Relaxed structures: GaAlSe2

Biaxial strain was applied to GaAlSe2 in the (0001) plane. Positive strain is tensile. Indices refer to the conventional cell of the ordered crystal (P-6m2). The atoms and the rest of the lattice relaxed, so that the only stress is the imposed one.

GaAlSe2 (P-6m2), relaxed in HSE06+D3 (VASP):
{"group": "P-6m2", "cell": {"a": 3.749, "c": 16.584}, "sites": [["Al", "2g", 0, 0, 0.4225], ["Ga", "2i", "2/3", "1/3", 0.0739], ["Se", "2h", "1/3", "2/3", 0.1437], ["Se", "2i", "2/3", "1/3", 0.3541]]}

GaAlSe2 (P-6m2), relaxed in PBEsol+D3(BJ) (GPAW):
{"group": "P-6m2", "cell": {"a": 3.704, "c": 15.662}, "sites": [["Al", "2g", 0, 0, 0.4183], ["Ga", "2i", "2/3", "1/3", 0.0773], ["Se", "2h", "1/3", "2/3", 0.1537], ["Se", "2i", "2/3", "1/3", 0.3433]]}

GaAlSe2 (P-6m2), -1% biaxial strain in the (0001) plane, relaxed in HSE06+D3 (VASP):
{"group": "P-6m2", "cell": {"a": 3.712, "c": 16.672}, "sites": [["Al", "2g", 0, 0, 0.4229], ["Ga", "2i", "2/3", "1/3", 0.0734], ["Se", "2h", "1/3", "2/3", 0.1439], ["Se", "2i", "2/3", "1/3", 0.3537]]}

GaAlSe2 (P-6m2), -1% biaxial strain in the (0001) plane, relaxed in rev-vdW-DF2 (VASP):
{"group": "P-6m2", "cell": {"a": 3.739, "c": 16.291}, "sites": [["Al", "2g", 0, 0, 0.4208], ["Ga", "2i", "2/3", "1/3", 0.0751], ["Se", "2h", "1/3", "2/3", 0.1491], ["Se", "2i", "2/3", "1/3", 0.3484]]}

GaAlSe2 (P-6m2), -1% biaxial strain in the (0001) plane, relaxed in r2SCAN+D3(BJ) (VASP):
{"group": "P-6m2", "cell": {"a": 3.709, "c": 16.33}, "sites": [["Al", "2g", 0, 0, 0.4213], ["Ga", "2i", "2/3", "1/3", 0.0743], ["Se", "2h", "1/3", "2/3", 0.1464], ["Se", "2i", "2/3", "1/3", 0.3506]]}

GaAlSe2 (P-6m2), -1% biaxial strain in the (0001) plane, relaxed in PBEsol+D3(BJ) (GPAW):
{"group": "P-6m2", "cell": {"a": 3.667, "c": 15.756}, "sites": [["Al", "2g", 0, 0, 0.4188], ["Ga", "2i", "2/3", "1/3", 0.0768], ["Se", "2h", "1/3", "2/3", 0.1539], ["Se", "2i", "2/3", "1/3", 0.3431]]}

GaAlSe2 (P-6m2), -2% biaxial strain in the (0001) plane, relaxed in HSE06+D3 (VASP):
{"group": "P-6m2", "cell": {"a": 3.674, "c": 16.732}, "sites": [["Al", "2g", 0, 0, 0.4231], ["Ga", "2i", "2/3", "1/3", 0.0731], ["Se", "2h", "1/3", "2/3", 0.1444], ["Se", "2i", "2/3", "1/3", 0.3531]]}

GaAlSe2 (P-6m2), -2% biaxial strain in the (0001) plane, relaxed in rev-vdW-DF2 (VASP):
{"group": "P-6m2", "cell": {"a": 3.701, "c": 16.39}, "sites": [["Al", "2g", 0, 0, 0.4212], ["Ga", "2i", "2/3", "1/3", 0.0746], ["Se", "2h", "1/3", "2/3", 0.1491], ["Se", "2i", "2/3", "1/3", 0.3482]]}

GaAlSe2 (P-6m2), -2% biaxial strain in the (0001) plane, relaxed in r2SCAN+D3(BJ) (VASP):
{"group": "P-6m2", "cell": {"a": 3.672, "c": 16.416}, "sites": [["Al", "2g", 0, 0, 0.4217], ["Ga", "2i", "2/3", "1/3", 0.0739], ["Se", "2h", "1/3", "2/3", 0.1467], ["Se", "2i", "2/3", "1/3", 0.3503]]}

GaAlSe2 (P-6m2), -2% biaxial strain in the (0001) plane, relaxed in PBEsol+D3(BJ) (GPAW):
{"group": "P-6m2", "cell": {"a": 3.63, "c": 15.847}, "sites": [["Al", "2g", 0, 0, 0.4192], ["Ga", "2i", "2/3", "1/3", 0.0763], ["Se", "2h", "1/3", "2/3", 0.1541], ["Se", "2i", "2/3", "1/3", 0.3428]]}

GaAlSe2 (P-6m2), -3% biaxial strain in the (0001) plane, relaxed in HSE06+D3 (VASP):
{"group": "P-6m2", "cell": {"a": 3.637, "c": 16.832}, "sites": [["Al", "2g", 0, 0, 0.4235], ["Ga", "2i", "2/3", "1/3", 0.0726], ["Se", "2h", "1/3", "2/3", 0.1445], ["Se", "2i", "2/3", "1/3", 0.3529]]}

GaAlSe2 (P-6m2), -3% biaxial strain in the (0001) plane, relaxed in rev-vdW-DF2 (VASP):
{"group": "P-6m2", "cell": {"a": 3.663, "c": 16.484}, "sites": [["Al", "2g", 0, 0, 0.4216], ["Ga", "2i", "2/3", "1/3", 0.0741], ["Se", "2h", "1/3", "2/3", 0.1493], ["Se", "2i", "2/3", "1/3", 0.3479]]}

GaAlSe2 (P-6m2), -3% biaxial strain in the (0001) plane, relaxed in r2SCAN+D3(BJ) (VASP):
{"group": "P-6m2", "cell": {"a": 3.634, "c": 16.501}, "sites": [["Al", "2g", 0, 0, 0.422], ["Ga", "2i", "2/3", "1/3", 0.0735], ["Se", "2h", "1/3", "2/3", 0.1469], ["Se", "2i", "2/3", "1/3", 0.3499]]}

GaAlSe2 (P-6m2), -3% biaxial strain in the (0001) plane, relaxed in PBEsol+D3(BJ) (GPAW):
{"group": "P-6m2", "cell": {"a": 3.593, "c": 15.935}, "sites": [["Al", "2g", 0, 0, 0.4196], ["Ga", "2i", "2/3", "1/3", 0.0759], ["Se", "2h", "1/3", "2/3", 0.1544], ["Se", "2i", "2/3", "1/3", 0.3425]]}

GaAlSe2 (P-6m2), -3% biaxial strain in the (0001) plane, relaxed in r2SCAN+rVV10 (VASP):
{"group": "P-6m2", "cell": {"a": 3.64, "c": 16.555}, "sites": [["Al", "2g", 0, 0, 0.422], ["Ga", "2i", "2/3", "1/3", 0.0733], ["Se", "2h", "1/3", "2/3", 0.1467], ["Se", "2i", "2/3", "1/3", 0.3499]]}

GaAlSe2 (P-6m2), -3% biaxial strain in the (0001) plane, other dimensions held, relaxed in HSE06+D3 (VASP):
{"group": "P-6m2", "cell": {"a": 3.637, "c": 16.589}, "sites": [["Al", "2g", 0, 0, 0.4225], ["Ga", "2i", "2/3", "1/3", 0.0735], ["Se", "2h", "1/3", "2/3", 0.1464], ["Se", "2i", "2/3", "1/3", 0.351]]}

GaAlSe2 (P-6m2), -3% biaxial strain in the (0001) plane, other dimensions held, relaxed in rev-vdW-DF2 (VASP):
{"group": "P-6m2", "cell": {"a": 3.663, "c": 16.198}, "sites": [["Al", "2g", 0, 0, 0.4205], ["Ga", "2i", "2/3", "1/3", 0.0752], ["Se", "2h", "1/3", "2/3", 0.1514], ["Se", "2i", "2/3", "1/3", 0.3458]]}

GaAlSe2 (P-6m2), -3% biaxial strain in the (0001) plane, other dimensions held, relaxed in r2SCAN+D3(BJ) (VASP):
{"group": "P-6m2", "cell": {"a": 3.634, "c": 16.252}, "sites": [["Al", "2g", 0, 0, 0.421], ["Ga", "2i", "2/3", "1/3", 0.0744], ["Se", "2h", "1/3", "2/3", 0.1488], ["Se", "2i", "2/3", "1/3", 0.3481]]}

GaAlSe2 (P-6m2), -3% biaxial strain in the (0001) plane, other dimensions held, relaxed in PBEsol+D3(BJ) (GPAW):
{"group": "P-6m2", "cell": {"a": 3.593, "c": 15.661}, "sites": [["Al", "2g", 0, 0, 0.4186], ["Ga", "2i", "2/3", "1/3", 0.0769], ["Se", "2h", "1/3", "2/3", 0.1564], ["Se", "2i", "2/3", "1/3", 0.3406]]}
